Relaxed point defects in BInCdO4 (Pnma)

Each is one defect in a periodic cell, named by the atoms that it adds and removes. Nearby atoms may have rearranged, and its site needn't be the most stable one. Unless it was free, the lattice is the bulk crystal's, which may come from another functional.

One O vacancy (B12Cd12In12O47, charge +2), loosely relaxed in r2SCAN:
83
Lattice="0 0 9.5614 10.1675 0 0 0 10.2541 0" pbc="T T T"
O 7.569 5.98 0.028
O 7.79 2.5 0.079
O 7.792 9.468 0.079
In 3.947 2.569 0.704
In 3.879 5.978 0.658
In 3.941 9.391 0.687
O 5.129 4.287 1.122
O 9.667 5.985 1.08
O 5.128 7.677 1.111
O 5.134 0.848 1.15
B 8.307 5.984 1.226
B 8.245 2.477 1.384
B 8.25 9.485 1.382
Cd 0.998 0.85 1.479
Cd 0.89 4.26 1.569
Cd 0.9 7.695 1.581
O 9.583 2.362 1.745
O 9.59 9.587 1.742
O 2.469 2.486 2.306
O 2.529 5.981 2.321
O 2.488 9.469 2.307
O 7.664 5.985 2.444
O 7.39 2.593 2.47
O 7.396 9.373 2.47
Cd 5.932 4.309 3.198
Cd 5.936 7.654 3.183
Cd 5.894 0.853 3.265
B 3.147 2.523 3.525
B 3.198 5.983 3.533
B 3.151 9.435 3.533
O 4.492 2.608 3.591
O 0.049 4.331 3.633
O 4.548 5.988 3.644
O 0.046 7.629 3.644
O 4.495 9.348 3.631
In 8.882 2.71 4.002
In 8.882 9.257 4.008
In 8.96 5.975 4.148
O 7.894 0.857 4.736
O 2.435 2.483 4.731
O 2.479 5.979 4.745
O 2.419 9.48 4.727
O 7.633 4.312 4.826
O 7.628 7.651 4.824
In 1.186 4.271 5.437
In 1.185 7.688 5.45
In 1.235 0.854 5.675
O 5.744 0.863 5.709
O 10.084 2.484 5.716
O 10.082 9.477 5.721
B 7.087 0.859 5.913
O 5.582 4.286 5.978
B 6.931 4.28 6.044
O 10.125 5.979 5.978
O 5.591 7.667 6.009
B 6.94 7.678 6.049
Cd 4.254 2.546 6.333
Cd 4.262 9.417 6.313
Cd 4.131 5.978 6.372
O 2.789 0.852 7.108
O 2.484 4.192 7.113
O 2.498 7.767 7.111
O 7.665 0.856 7.174
O 7.641 4.24 7.235
O 7.659 7.718 7.235
Cd 9.211 2.552 7.817
Cd 9.214 9.414 7.822
O 0.635 0.855 8.086
Cd 9.329 5.98 8.061
B 1.997 0.853 8.249
B 1.836 4.18 8.336
B 1.841 7.777 8.33
O 5.123 2.536 8.424
O 5.016 5.975 8.405
O 0.481 7.829 8.447
O 5.128 9.425 8.416
O 0.476 4.127 8.469
In 6.342 0.856 8.917
In 6.268 4.284 8.874
In 6.265 7.668 8.858
O 2.581 0.852 9.499
O 2.573 4.231 9.528
O 2.57 7.727 9.527

One O vacancy (B12Cd12In12O47, charge +1, atomic moments summing to 0.6 μB), loosely relaxed in r2SCAN:
83
Lattice="0 0 9.5614 10.1675 0 0 0 10.2541 0" pbc="T T T"
O 7.581 5.979 0.026
O 7.705 2.542 0.06
O 7.703 9.42 0.058
In 3.915 2.562 0.696
In 3.899 5.98 0.666
In 3.912 9.397 0.685
O 5.138 0.85 1.143
O 5.136 4.277 1.126
O 9.664 5.982 1.112
O 5.136 7.687 1.123
B 8.308 5.982 1.228
B 8.265 2.521 1.331
B 8.272 9.437 1.325
O 9.623 2.47 1.529
O 9.632 9.48 1.51
Cd 0.972 0.85 1.573
Cd 0.904 4.273 1.557
Cd 0.909 7.682 1.564
O 2.482 2.524 2.321
O 2.537 5.981 2.319
O 2.498 9.433 2.322
O 7.648 5.983 2.442
O 7.475 2.566 2.472
O 7.485 9.401 2.47
Cd 5.975 4.293 3.205
Cd 5.98 7.672 3.197
Cd 5.938 0.852 3.256
B 3.184 2.554 3.523
B 3.216 5.982 3.526
B 3.188 9.404 3.529
O 4.53 2.592 3.565
O 0.066 4.313 3.635
O 4.568 5.986 3.614
O 0.067 7.652 3.639
O 4.535 9.365 3.594
In 8.963 2.631 4.014
In 8.963 9.334 4.016
In 8.975 5.982 4.123
O 2.486 2.544 4.739
O 2.502 5.979 4.738
O 2.477 9.418 4.739
O 7.771 0.855 4.783
O 7.669 4.278 4.821
O 7.669 7.688 4.821
In 1.204 0.857 5.476
In 1.185 4.285 5.459
In 1.183 7.671 5.463
O 5.648 0.859 5.812
O 10.103 2.522 5.818
O 10.104 9.439 5.825
O 5.596 4.259 5.942
B 6.998 0.857 5.97
B 6.948 4.261 6.026
O 10.117 5.978 5.957
O 5.6 7.695 5.954
B 6.952 7.698 6.028
Cd 4.191 2.549 6.37
Cd 4.165 5.979 6.351
Cd 4.2 9.413 6.357
O 2.557 0.853 7.108
O 2.514 4.239 7.114
O 2.521 7.722 7.111
O 7.628 0.855 7.202
O 7.635 4.249 7.232
O 7.643 7.71 7.233
Cd 9.226 2.555 7.876
Cd 9.228 9.408 7.884
Cd 9.301 5.979 8.026
B 1.863 0.853 8.315
B 1.85 4.226 8.33
B 1.853 7.733 8.324
O 0.497 0.855 8.368
O 5.085 2.545 8.426
O 0.491 4.193 8.437
O 5.033 5.977 8.398
O 0.494 7.765 8.425
O 5.086 9.414 8.419
In 6.309 0.852 8.905
In 6.273 4.276 8.873
In 6.271 7.682 8.869
O 2.577 0.85 9.516
O 2.581 4.256 9.525
O 2.579 7.703 9.523

One Cd vacancy (B12Cd11In12O48, charge -2), loosely relaxed in r2SCAN:
83
Lattice="0 0 9.5614 10.1675 0 0 0 10.2541 0" pbc="T T T"
O 7.42 2.53 0.038
O 7.618 5.981 0.037
O 7.417 9.436 0.039
In 3.838 2.546 0.65
In 3.903 5.978 0.741
In 3.835 9.422 0.65
O 9.548 9.237 0.949
O 9.55 2.717 0.955
O 5.089 0.854 1.108
B 8.239 2.597 1.181
O 5.122 4.26 1.162
O 9.672 5.981 1.245
O 5.12 7.704 1.156
B 8.238 9.364 1.179
B 8.323 5.982 1.253
Cd 0.917 4.165 1.602
Cd 0.918 7.796 1.607
O 2.491 5.982 2.332
O 7.641 2.555 2.443
O 2.682 2.795 2.374
O 7.593 5.982 2.443
O 2.682 9.168 2.375
O 7.643 9.407 2.443
Cd 6.037 0.854 3.098
Cd 5.978 4.245 3.212
Cd 5.98 7.717 3.208
B 3.187 5.981 3.526
B 3.257 2.625 3.592
O 0.038 4.259 3.637
O 4.549 5.984 3.563
O 0.037 7.701 3.643
B 3.258 9.335 3.593
O 0.043 0.853 3.731
O 4.615 2.493 3.796
O 4.616 9.466 3.797
In 9.002 5.977 4.036
In 9.016 2.533 4.081
In 9.015 9.43 4.082
O 2.498 5.979 4.742
O 7.588 0.854 4.835
O 2.473 2.624 4.754
O 7.659 4.269 4.813
O 7.658 7.695 4.812
O 2.473 9.335 4.755
In 1.153 4.271 5.49
In 1.155 7.688 5.497
In 1.108 0.854 5.565
O 5.597 4.314 5.944
O 10.09 5.98 5.883
O 10.08 2.615 5.96
B 6.952 4.289 6.021
O 5.6 7.646 5.952
B 6.955 7.674 6.022
O 10.079 9.346 5.959
B 7.039 0.854 6.113
O 5.689 0.854 6.279
Cd 4.199 2.566 6.298
Cd 4.2 9.396 6.297
Cd 4.152 5.979 6.387
O 2.697 0.855 7.016
O 2.586 4.307 7.096
O 2.595 7.655 7.097
O 7.615 4.286 7.237
O 7.623 7.679 7.236
O 7.806 0.854 7.27
Cd 9.216 5.979 7.945
O 0.628 0.853 8.092
Cd 9.319 2.553 8.106
Cd 9.318 9.407 8.106
B 1.978 0.854 8.226
O 0.529 4.335 8.292
B 1.879 4.318 8.29
O 0.534 7.624 8.279
B 1.884 7.643 8.289
O 4.967 2.612 8.396
O 4.968 9.351 8.398
O 5.024 5.982 8.454
In 6.172 0.857 8.751
In 6.235 4.267 8.886
In 6.238 7.695 8.88
O 2.635 0.856 9.43
O 2.557 4.298 9.51
O 2.556 7.665 9.511

One Cd vacancy (B12Cd11In12O48, charge -1, atomic moments summing to 0.9 μB), loosely relaxed in r2SCAN:
83
Lattice="0 0 9.5614 10.1675 0 0 0 10.2541 0" pbc="T T T"
O 7.453 2.532 0.037
O 7.632 5.979 0.035
O 7.454 9.431 0.037
In 3.845 2.546 0.653
In 3.904 5.981 0.745
In 3.845 9.42 0.652
O 9.561 2.696 0.982
O 9.561 9.265 0.979
O 5.103 0.855 1.099
B 8.242 2.587 1.195
O 5.123 4.259 1.162
O 5.122 7.705 1.159
B 8.241 9.377 1.197
B 8.32 5.981 1.261
O 9.67 5.981 1.282
Cd 0.928 4.175 1.612
Cd 0.931 7.785 1.618
O 2.473 5.983 2.328
O 7.639 2.549 2.444
O 2.682 2.783 2.374
O 7.579 5.982 2.446
O 2.683 9.184 2.375
O 7.642 9.417 2.447
Cd 6.03 0.854 3.096
Cd 5.968 4.255 3.218
Cd 5.97 7.705 3.217
B 3.176 5.981 3.521
O 4.535 5.981 3.541
B 3.265 2.616 3.587
O 0.036 4.244 3.644
O 0.036 7.719 3.645
B 3.266 9.346 3.588
O 0.019 0.857 3.682
O 4.62 2.49 3.794
O 4.622 9.469 3.796
In 9.007 5.981 4.02
In 8.985 2.55 4.095
In 8.986 9.416 4.1
O 2.496 5.98 4.741
O 7.599 0.856 4.839
O 2.478 2.607 4.753
O 7.665 4.259 4.816
O 7.665 7.704 4.815
O 2.48 9.353 4.753
In 1.173 0.851 5.491
In 1.162 4.268 5.482
In 1.162 7.691 5.488
O 10.101 2.564 5.938
O 5.597 4.322 5.934
O 10.092 5.979 5.87
O 5.599 7.638 5.938
O 10.101 9.394 5.939
B 6.95 4.285 6.021
B 6.952 7.676 6.022
B 7.041 0.855 6.115
O 5.693 0.854 6.283
Cd 4.206 2.572 6.302
Cd 4.207 9.388 6.303
Cd 4.144 5.98 6.399
O 2.673 0.855 7.025
O 2.574 4.297 7.096
O 2.58 7.664 7.097
O 7.615 4.272 7.237
O 7.619 7.688 7.237
O 7.809 0.854 7.273
Cd 9.212 5.977 7.932
Cd 9.3 2.551 8.08
Cd 9.3 9.405 8.079
O 0.614 0.851 8.151
B 1.971 0.854 8.237
O 0.513 4.313 8.286
B 1.868 4.304 8.29
O 0.515 7.641 8.278
B 1.87 7.657 8.289
O 4.976 2.614 8.399
O 4.978 9.348 8.399
O 5.02 5.981 8.458
In 6.167 0.855 8.745
In 6.235 4.274 8.891
In 6.238 7.686 8.888
O 2.63 0.856 9.437
O 2.544 4.292 9.509
O 2.542 7.676 9.511

One B vacancy (B11Cd12In12O48, charge -3), loosely relaxed in r2SCAN:
83
Lattice="0 0 9.5614 10.1675 0 0 0 10.2541 0" pbc="T T T"
O 7.559 5.982 0.026
O 7.623 2.647 0.082
O 7.623 9.317 0.082
O 2.733 0.851 0.283
In 3.895 5.982 0.682
In 3.928 2.493 0.773
In 3.931 9.469 0.779
O 5.375 0.858 1.138
O 5.133 4.285 1.123
O 5.133 7.675 1.126
B 8.25 5.981 1.245
O 9.597 5.981 1.189
B 8.272 2.576 1.312
B 8.27 9.388 1.313
O 9.623 2.497 1.372
O 9.622 9.468 1.375
Cd 0.885 4.286 1.537
Cd 0.882 7.676 1.535
Cd 1.021 0.855 1.578
O 2.414 2.788 2.33
O 2.543 5.981 2.342
O 2.406 9.176 2.331
O 7.554 5.982 2.44
O 7.564 2.597 2.506
O 7.562 9.367 2.506
Cd 5.977 4.258 3.211
Cd 5.975 7.706 3.215
Cd 5.995 0.854 3.28
O 4.542 2.548 3.297
O 4.538 9.417 3.283
B 3.204 2.811 3.461
B 3.211 5.981 3.546
B 3.201 9.151 3.459
O 0 4.343 3.599
O 4.57 5.981 3.631
O 0.001 7.62 3.599
O 0.246 0.856 3.78
In 9.13 2.529 3.99
In 9.131 9.434 3.988
In 8.918 5.984 4.106
O 2.727 3.125 4.686
O 2.499 5.98 4.744
O 2.734 8.83 4.685
O 7.85 0.856 4.809
O 7.642 4.302 4.82
O 7.643 7.665 4.821
In 1.183 4.323 5.428
In 1.184 7.642 5.427
O 5.688 0.849 5.686
B 7.016 0.853 5.935
O 10.066 2.712 5.9
O 5.577 4.256 5.945
O 10.079 5.983 5.931
O 5.576 7.705 5.942
O 10.068 9.253 5.899
B 6.933 4.28 6.017
B 6.933 7.685 6.017
In 0.948 0.854 6.091
Cd 4.16 2.545 6.367
Cd 4.125 5.981 6.363
Cd 4.157 9.413 6.373
O 2.894 0.854 6.456
O 7.565 0.855 7.198
O 7.611 4.291 7.231
O 2.444 4.373 7.155
O 2.445 7.591 7.155
O 7.609 7.675 7.232
Cd 9.245 2.602 8.023
Cd 9.247 5.982 7.981
Cd 9.245 9.361 8.02
O 0.276 0.854 8.12
O 5.065 2.564 8.422
B 1.84 4.323 8.38
O 5.035 5.981 8.39
B 1.84 7.641 8.38
O 5.065 9.398 8.426
O 0.481 4.303 8.568
O 0.481 7.661 8.569
In 6.282 0.854 8.849
In 6.232 4.269 8.864
In 6.232 7.692 8.868
O 2.614 4.324 9.534
O 2.614 7.639 9.535

One B vacancy (B11Cd12In12O48, charge -2, atomic moments summing to 0.9 μB), loosely relaxed in r2SCAN:
83
Lattice="0 0 9.5614 10.1675 0 0 0 10.2541 0" pbc="T T T"
O 7.571 5.982 0.03
O 7.62 2.594 0.063
O 7.622 9.368 0.063
O 2.556 0.853 0.18
In 3.829 2.492 0.593
In 3.83 9.47 0.597
In 3.911 5.981 0.709
O 5.211 0.855 1.132
O 5.107 4.239 1.122
O 5.106 7.723 1.125
B 8.27 5.981 1.245
O 9.62 5.98 1.198
O 9.665 2.506 1.254
B 8.312 2.55 1.279
B 8.311 9.413 1.281
O 9.664 9.459 1.263
Cd 0.909 4.271 1.567
Cd 0.907 7.692 1.564
Cd 1.033 0.855 1.692
O 2.573 2.763 2.318
O 2.514 5.98 2.326
O 2.568 9.199 2.318
O 7.563 5.981 2.437
O 7.618 2.557 2.481
O 7.613 9.406 2.482
Cd 5.968 0.855 3.248
Cd 5.977 4.246 3.172
Cd 5.974 7.717 3.177
B 3.218 2.727 3.534
B 3.206 5.98 3.523
B 3.217 9.236 3.533
O 4.574 2.563 3.644
O 10.16 4.31 3.614
O 4.563 5.979 3.569
O 10.16 7.652 3.612
O 4.572 9.403 3.636
O 0.201 0.856 3.76
In 9.066 2.542 4.066
In 8.921 5.982 4.09
In 9.068 9.421 4.061
O 2.495 2.852 4.696
O 2.505 5.981 4.73
O 2.499 9.108 4.697
O 7.816 0.855 4.819
O 7.618 4.283 4.816
O 7.621 7.682 4.817
In 1.166 4.31 5.443
In 1.165 7.654 5.441
In 1.141 0.855 5.811
O 5.741 0.851 5.865
O 10.082 2.639 5.933
O 10.071 5.982 5.911
O 10.082 9.325 5.93
B 7.071 0.853 6.008
O 5.565 4.296 5.985
B 6.918 4.287 6.027
O 5.564 7.668 5.976
B 6.917 7.677 6.025
Cd 4.192 2.531 6.289
Cd 4.189 9.43 6.294
Cd 4.113 5.982 6.4
O 2.921 0.856 6.701
O 2.469 4.373 7.127
O 2.466 7.59 7.127
O 7.696 0.854 7.25
O 7.615 4.286 7.232
O 7.611 7.678 7.232
O 0.399 0.853 8.05
Cd 9.26 2.619 8.014
Cd 9.225 5.982 7.966
Cd 9.257 9.343 8.008
B 1.834 4.327 8.341
B 1.833 7.636 8.342
O 5.078 2.555 8.387
O 5.034 5.982 8.43
O 5.077 9.405 8.39
O 0.477 4.311 8.49
O 0.475 7.654 8.493
In 6.281 0.853 8.86
In 6.231 4.262 8.874
In 6.232 7.7 8.878
O 2.585 4.321 9.515
O 2.585 7.641 9.515

One In vacancy (B12Cd12In11O48, charge -3), loosely relaxed in r2SCAN:
83
Lattice="0 0 9.5614 10.1675 0 0 0 10.2541 0" pbc="T T T"
O 7.559 2.575 0.019
O 7.593 5.981 0.025
O 7.559 9.387 0.02
O 2.656 0.854 0.059
In 3.905 5.981 0.692
In 3.956 2.547 0.794
In 3.958 9.414 0.793
O 9.645 9.352 1.05
O 5.234 0.854 1.107
O 9.644 2.61 1.051
O 5.164 4.307 1.134
O 5.164 7.654 1.134
B 8.303 2.597 1.216
B 8.288 5.981 1.242
O 9.636 5.981 1.202
B 8.304 9.365 1.217
Cd 0.889 0.854 1.53
Cd 0.902 4.274 1.57
Cd 0.902 7.688 1.571
O 2.463 2.645 2.32
O 2.552 5.98 2.345
O 2.464 9.316 2.32
O 7.669 2.609 2.444
O 7.59 5.981 2.438
O 7.67 9.352 2.444
Cd 6.091 0.854 3.153
Cd 6.006 4.268 3.206
Cd 6.007 7.694 3.206
O 4.596 2.519 3.313
O 4.597 9.443 3.313
O 10.085 0.854 3.434
B 3.243 2.705 3.481
B 3.243 9.256 3.481
O 0.017 4.287 3.605
B 3.208 5.981 3.566
O 4.569 5.982 3.643
O 0.018 7.674 3.604
In 9.086 2.492 4.138
In 8.978 5.983 4.09
In 9.087 9.467 4.14
O 2.729 2.985 4.703
O 2.73 8.975 4.703
O 7.605 0.855 4.824
O 7.612 4.33 4.806
O 2.483 5.981 4.75
O 7.612 7.635 4.807
In 1.173 4.227 5.463
In 1.17 7.736 5.463
O 5.547 4.205 5.944
O 10.14 5.98 5.899
O 5.546 7.756 5.944
O 5.548 0.853 5.995
B 6.904 0.854 6.029
O 9.959 2.776 5.982
B 6.903 4.287 6.008
B 6.903 7.676 6.009
O 9.96 9.188 5.983
Cd 4.16 5.981 6.326
Cd 4.019 2.519 6.452
Cd 4.019 9.443 6.453
O 2.637 0.855 7.205
O 7.613 0.855 7.225
O 2.512 4.337 7.156
O 7.582 4.333 7.214
O 2.512 7.626 7.156
O 7.582 7.63 7.215
Cd 9.236 5.981 7.916
Cd 9.35 2.528 8.009
Cd 9.351 9.433 8.01
B 1.958 0.855 8.363
B 1.867 4.323 8.369
O 5.026 5.981 8.4
B 1.867 7.638 8.369
O 5.01 2.582 8.457
O 0.519 4.337 8.509
O 0.519 7.623 8.509
O 5.008 9.378 8.457
O 0.597 0.855 8.55
In 6.239 0.851 8.819
In 6.255 4.271 8.855
In 6.255 7.692 8.854
O 2.621 4.293 9.551
O 2.62 7.669 9.552

One In vacancy (B12Cd12In11O48, charge -2, atomic moments summing to 0.9 μB), relaxed in r2SCAN:
83
Lattice="0 0 9.5614 10.1675 0 0 0 10.2541 0" pbc="T T T"
O 2.628 0.854 0.049
O 7.615 2.576 0.022
O 7.6 5.978 0.017
O 7.613 9.383 0.03
In 3.901 5.98 0.665
In 3.961 2.561 0.784
In 3.96 9.399 0.787
O 5.221 0.853 1.107
O 5.165 4.314 1.127
O 5.167 7.646 1.13
O 9.67 2.523 1.153
B 8.318 2.559 1.239
B 8.292 5.98 1.236
O 9.641 5.982 1.196
B 8.319 9.405 1.247
O 9.67 9.443 1.154
Cd 0.977 0.855 1.614
Cd 0.895 4.27 1.563
Cd 0.896 7.694 1.567
O 2.457 2.618 2.317
O 2.559 5.981 2.334
O 2.455 9.346 2.319
O 7.644 2.583 2.447
O 7.594 5.981 2.433
O 7.649 9.383 2.457
Cd 6.045 0.853 3.178
Cd 5.995 4.284 3.199
Cd 5.995 7.681 3.202
O 4.589 2.538 3.293
O 4.587 9.425 3.296
O 10.115 0.858 3.525
B 3.24 2.698 3.479
B 3.237 9.265 3.482
O 0.011 4.285 3.597
B 3.211 5.982 3.556
O 0.011 7.684 3.6
O 4.57 5.982 3.652
In 9.016 2.553 4.137
In 8.985 5.985 4.086
In 9.021 9.418 4.153
O 2.727 2.967 4.7
O 2.481 5.983 4.741
O 2.724 8.997 4.703
O 7.62 0.859 4.817
O 7.613 4.315 4.802
O 7.612 7.646 4.805
In 1.18 4.242 5.436
In 1.176 7.722 5.444
O 10.008 2.716 5.937
O 10.13 5.978 5.903
O 5.548 0.853 5.959
B 6.901 0.855 6.017
O 5.552 4.212 5.952
B 6.906 4.276 6.011
B 6.904 7.683 6.013
O 5.55 7.752 5.952
O 9.999 9.235 5.952
Cd 4.152 5.982 6.322
Cd 4.032 2.529 6.455
Cd 4.03 9.434 6.458
O 2.492 4.323 7.149
O 2.645 0.858 7.207
O 7.604 0.854 7.217
O 7.601 4.303 7.21
O 2.491 7.639 7.155
O 7.597 7.65 7.213
Cd 9.252 5.98 7.925
Cd 9.325 2.514 7.965
Cd 9.326 9.437 7.978
B 1.94 0.855 8.353
B 1.849 4.298 8.362
O 5.03 5.98 8.384
B 1.851 7.661 8.368
O 0.579 0.853 8.497
O 5.028 2.576 8.458
O 0.495 4.288 8.505
O 0.498 7.662 8.518
O 5.028 9.383 8.46
In 6.258 0.852 8.835
In 6.26 4.276 8.852
In 6.26 7.684 8.856
O 2.602 4.283 9.546
O 2.607 7.681 9.551

One interstitial O atom (B12Cd12In12O49, charge -2), loosely relaxed in r2SCAN:
85
Lattice="0 0 9.5614 10.1675 0 0 0 10.2541 0" pbc="T T T"
O 7.647 2.566 0.065
O 7.598 5.971 0.052
O 7.593 9.418 0.053
In 3.811 2.58 0.585
In 3.891 6.006 0.683
In 3.885 9.381 0.676
O 5.074 0.888 1.133
O 5.088 4.253 1.143
O 5.16 7.696 1.145
O 9.658 5.955 1.183
O 9.655 9.426 1.179
B 8.308 2.564 1.294
O 9.662 2.563 1.342
B 8.308 5.967 1.259
B 8.304 9.418 1.258
Cd 0.98 4.301 1.647
Cd 0.926 7.693 1.569
Cd 0.98 0.826 1.652
O 2.541 2.561 2.308
O 2.577 6.061 2.392
O 2.58 9.318 2.39
O 7.569 2.563 2.473
O 7.617 5.975 2.459
O 7.616 9.411 2.46
Cd 5.943 0.873 3.223
Cd 5.944 4.257 3.236
Cd 5.997 7.693 3.2
B 3.164 2.562 3.557
B 3.233 6.027 3.599
O 0.022 7.689 3.613
B 3.234 9.353 3.598
O 0.091 0.814 3.689
O 4.52 2.563 3.682
O 0.092 4.313 3.686
O 4.593 6 3.691
O 4.594 9.388 3.694
In 9.057 2.564 4.011
In 8.991 5.978 4.101
In 8.99 9.401 4.102
O 2.404 2.562 4.715
O 7.674 0.844 4.81
O 7.678 4.286 4.812
O 2.503 6.023 4.788
O 7.62 7.691 4.83
O 2.501 9.351 4.785
In 1.186 7.69 5.452
In 1.128 0.844 5.658
In 1.133 4.282 5.653
O 5.604 0.866 5.928
O 10.04 2.567 5.866
O 5.605 4.262 5.921
O 10.086 6.037 5.927
O 10.083 9.339 5.926
B 6.953 0.854 6.017
B 6.954 4.276 6.017
O 5.596 7.688 6.068
B 6.95 7.69 6.067
Cd 4.127 2.562 6.366
Cd 4.145 5.952 6.421
Cd 4.146 9.425 6.414
O 2.687 0.855 7.094
O 2.683 4.262 7.096
O 2.512 7.688 7.143
O 7.623 0.846 7.232
O 7.621 4.286 7.233
O 7.679 7.692 7.249
Cd 9.245 2.565 7.969
Cd 9.319 5.964 8.037
Cd 9.317 9.416 8.038
O 0.51 0.895 8.063
O 0.514 4.231 8.087
B 1.912 1.136 8.354
O 5.113 2.57 8.414
B 1.917 3.976 8.358
O 5.085 5.984 8.438
B 1.87 7.688 8.365
O 5.084 9.401 8.434
O 0.515 7.69 8.499
O 2.16 2.554 8.774
In 6.27 0.86 8.891
In 6.277 4.275 8.899
In 6.279 7.694 8.862
O 2.382 0.411 9.538
O 2.413 4.683 9.548
O 2.613 7.685 9.544

One interstitial O atom (B12Cd12In12O49, charge -1, atomic moments summing to 0.9 μB), loosely relaxed in r2SCAN:
85
Lattice="0 0 9.5614 10.1675 0 0 0 10.2541 0" pbc="T T T"
O 7.659 2.566 0.053
O 7.601 5.967 0.055
O 7.592 9.427 0.052
In 3.807 2.59 0.595
In 3.89 6.006 0.688
In 3.882 9.381 0.681
O 5.058 0.893 1.128
O 5.084 4.253 1.143
O 5.152 7.698 1.147
O 9.665 5.944 1.181
O 9.658 9.435 1.171
B 8.324 2.564 1.284
O 9.679 2.563 1.32
B 8.312 5.958 1.261
B 8.306 9.428 1.257
Cd 0.916 7.692 1.576
Cd 0.975 0.826 1.666
Cd 0.977 4.3 1.666
O 2.537 2.559 2.309
O 2.568 6.042 2.391
O 2.569 9.335 2.388
O 7.583 2.562 2.462
O 7.626 5.967 2.465
O 7.623 9.42 2.462
Cd 5.95 0.872 3.203
Cd 5.95 4.261 3.222
Cd 5.997 7.692 3.199
B 3.172 2.561 3.549
B 3.233 6.019 3.594
O 0.022 7.69 3.629
B 3.234 9.36 3.591
O 0.081 0.833 3.707
O 4.526 2.564 3.676
O 0.085 4.287 3.711
O 4.591 5.998 3.687
O 4.592 9.391 3.686
In 9.029 2.562 4.039
In 8.987 5.974 4.11
In 8.981 9.402 4.11
O 2.414 2.56 4.716
O 7.674 0.863 4.817
O 7.679 4.266 4.819
O 2.502 6.017 4.786
O 7.628 7.692 4.834
O 2.502 9.354 4.782
In 1.189 7.687 5.463
In 1.17 0.824 5.614
In 1.167 4.298 5.623
O 5.605 0.86 5.943
O 10.08 2.559 5.912
O 5.608 4.268 5.937
O 10.09 6.026 5.938
O 10.091 9.351 5.933
B 6.953 0.863 6.023
B 6.955 4.267 6.023
O 5.603 7.688 6.07
B 6.957 7.691 6.069
Cd 4.142 2.563 6.346
Cd 4.154 5.964 6.416
Cd 4.156 9.413 6.408
O 2.682 0.841 7.087
O 2.685 4.275 7.093
O 2.513 7.689 7.146
O 7.626 0.864 7.239
O 7.627 4.272 7.24
O 7.684 7.694 7.254
Cd 9.204 2.57 7.94
Cd 9.302 5.974 8.034
Cd 9.293 9.404 8.028
O 0.507 0.895 8.08
O 0.517 4.232 8.099
B 1.918 1.122 8.335
B 1.925 3.99 8.344
O 5.084 2.574 8.418
O 5.079 5.989 8.441
B 1.865 7.689 8.365
O 5.076 9.398 8.438
O 0.509 7.693 8.491
O 2.118 2.552 8.737
In 6.258 0.861 8.894
In 6.267 4.279 8.901
In 6.28 7.694 8.87
O 2.377 0.423 9.528
O 2.421 4.658 9.547
O 2.603 7.684 9.549

One interstitial Cd atom (B12Cd13In12O48, charge +2), loosely relaxed in r2SCAN:
85
Lattice="0 0 9.5614 10.1675 0 0 0 10.2541 0" pbc="T T T"
O 7.741 2.546 0.043
O 7.6 5.981 0.058
O 7.729 9.395 0.056
In 3.969 2.579 0.644
In 3.957 9.383 0.654
In 3.959 5.973 0.838
O 5.179 0.851 1.049
O 9.666 5.977 1.137
O 5.195 4.233 1.191
O 5.177 7.722 1.197
B 8.314 2.588 1.319
B 8.317 5.979 1.27
B 8.278 9.344 1.342
O 9.696 2.455 1.399
O 9.659 9.463 1.453
Cd 0.932 4.282 1.553
Cd 0.934 7.671 1.564
Cd 1.374 0.875 2.102
O 2.417 5.977 2.328
O 2.735 2.605 2.377
O 2.709 9.371 2.378
O 7.589 2.623 2.478
O 7.655 5.978 2.477
O 7.544 9.322 2.494
Cd 6.056 0.856 3.11
Cd 6.006 4.29 3.27
Cd 5.987 7.667 3.283
O 4.53 5.969 3.35
B 3.186 5.974 3.486
B 3.345 2.564 3.626
O 0.083 4.291 3.617
O 0.086 7.659 3.621
B 3.33 9.406 3.623
O 0.073 0.853 3.77
O 4.685 2.501 3.804
O 4.67 9.472 3.788
In 9.029 9.365 4.048
In 9.024 2.589 4.07
In 9.02 5.98 4.127
O 7.69 0.851 4.824
O 2.533 2.57 4.759
O 2.592 5.978 4.751
O 2.528 9.388 4.764
O 7.715 4.277 4.853
O 7.719 7.677 4.857
In 1.256 4.3 5.418
In 1.254 7.653 5.415
In 1.227 0.857 5.615
O 0.016 2.614 5.85
O 5.568 7.561 5.82
O 0.019 9.349 5.838
O 5.582 4.403 5.855
B 6.925 4.353 6.003
O 10.165 5.977 5.98
B 6.91 7.6 5.991
B 7.107 0.845 6.078
O 5.771 0.847 6.267
Cd 4.29 2.599 6.303
Cd 4.284 9.363 6.305
Cd 4.096 5.979 6.527
O 2.88 0.856 7.091
O 2.505 4.262 7.146
O 2.496 7.7 7.148
O 7.555 4.363 7.242
O 7.521 7.581 7.239
O 7.889 0.836 7.266
Cd 9.092 9.087 7.629
Cd 9.123 2.837 7.67
O 0.738 0.864 7.9
Cd 9.37 5.974 8.083
B 2.082 0.86 8.208
O 5.109 2.624 8.394
B 1.879 4.219 8.372
B 1.867 7.747 8.373
O 5.101 9.331 8.401
O 0.517 4.172 8.547
O 5.005 5.977 8.522
O 0.504 7.803 8.545
In 6.224 0.852 8.698
In 6.284 4.315 8.939
In 6.274 7.638 8.951
Cd 9.652 0.797 9.542
O 2.516 0.857 9.531
O 2.636 4.231 9.551
O 2.622 7.728 9.553
